Relaxed point defects in YNaWMgO6 (P21)

Each is one defect in a periodic cell, named by the atoms that it adds and removes. Nearby atoms may have rearranged, and its site needn't be the most stable one. Unless it was free, the lattice is the bulk crystal's, which may come from another functional.

One O vacancy (Mg8Na8O47W8Y8), relaxed in r2SCAN+U:
79
Lattice="-10.6745 0 0.0076 -5.3042 5.5002 -7.7787 -10.6084 0 -15.5573" pbc="T T T"
O -17.639 2.906 -19.532
O -22.992 2.951 -19.531
Na -22.571 5.348 -19.433
Na -17.204 5.303 -19.448
O -20.84 3.888 -17.783
O -15.525 3.879 -17.747
Mg -22.585 2.825 -17.522
Mg -17.25 2.816 -17.516
O -13.573 1.558 -17.095
O -18.896 1.555 -17.03
O -13.085 4.437 -17.004
O -18.414 4.45 -17.01
Y -17.332 0.379 -15.555
Y -11.993 0.4 -15.577
Y -19.889 3.072 -15.588
Y -14.528 3.113 -15.579
O -15.161 5.342 -15.585
O -16.736 2.612 -15.506
O -11.368 2.596 -15.548
O -20.492 5.29 -15.55
O -13.448 1.635 -14.276
O -18.794 1.684 -14.109
O -18.383 4.288 -14.063
O -13.015 4.318 -14.085
Mg -14.596 0.085 -13.593
Mg -9.276 0.074 -13.571
W -17.242 2.767 -13.484
W -11.967 2.755 -13.458
O -16.355 1.124 -13.353
O -15.703 3.78 -13.369
O -10.963 1.166 -13.281
O -17.735 2.909 -11.738
O -12.076 3.183 -11.692
Na -17.293 5.328 -11.655
Na -11.98 5.482 -11.659
O -8.854 0.189 -11.559
O -14.175 0.25 -11.571
Na -9.37 2.563 -11.641
Na -14.523 2.692 -11.634
O -15.553 3.864 -9.952
O -16.233 1.007 -9.905
O -10.905 1.02 -9.93
O -10.145 3.831 -9.882
W -14.665 0.037 -9.831
W -9.341 0.036 -9.813
Mg -17.29 2.798 -9.727
Mg -11.904 2.842 -9.703
O -8.258 1.547 -9.205
O -13.596 1.562 -9.206
O -13.113 4.441 -9.208
O -7.741 4.46 -9.228
Y -12.034 0.358 -7.767
Y -14.554 3.135 -7.757
Y -9.198 3.127 -7.756
O -9.836 5.348 -7.806
O -15.171 5.357 -7.801
Y -6.699 0.325 -7.75
O -11.391 2.584 -7.717
O -6.07 2.575 -7.729
O -13.468 1.713 -6.328
O -8.139 1.689 -6.3
O -12.976 4.313 -6.317
O -7.631 4.302 -6.31
Mg -9.317 0.056 -5.808
Mg -14.595 0.161 -5.837
W -11.891 2.794 -5.72
W -6.565 2.772 -5.736
O -11.05 1.124 -5.559
O -5.688 1.101 -5.591
O -10.329 3.775 -5.599
O -4.997 3.756 -5.61
Na -9.307 2.563 -3.88
O -3.634 0.1 -3.83
O -8.923 0.161 -3.79
Na -3.974 2.592 -3.844
O -10.929 1.02 -2.158
O -5.6 1 -2.134
W -9.38 0.019 -2.034
W -4.031 0.011 -2.042
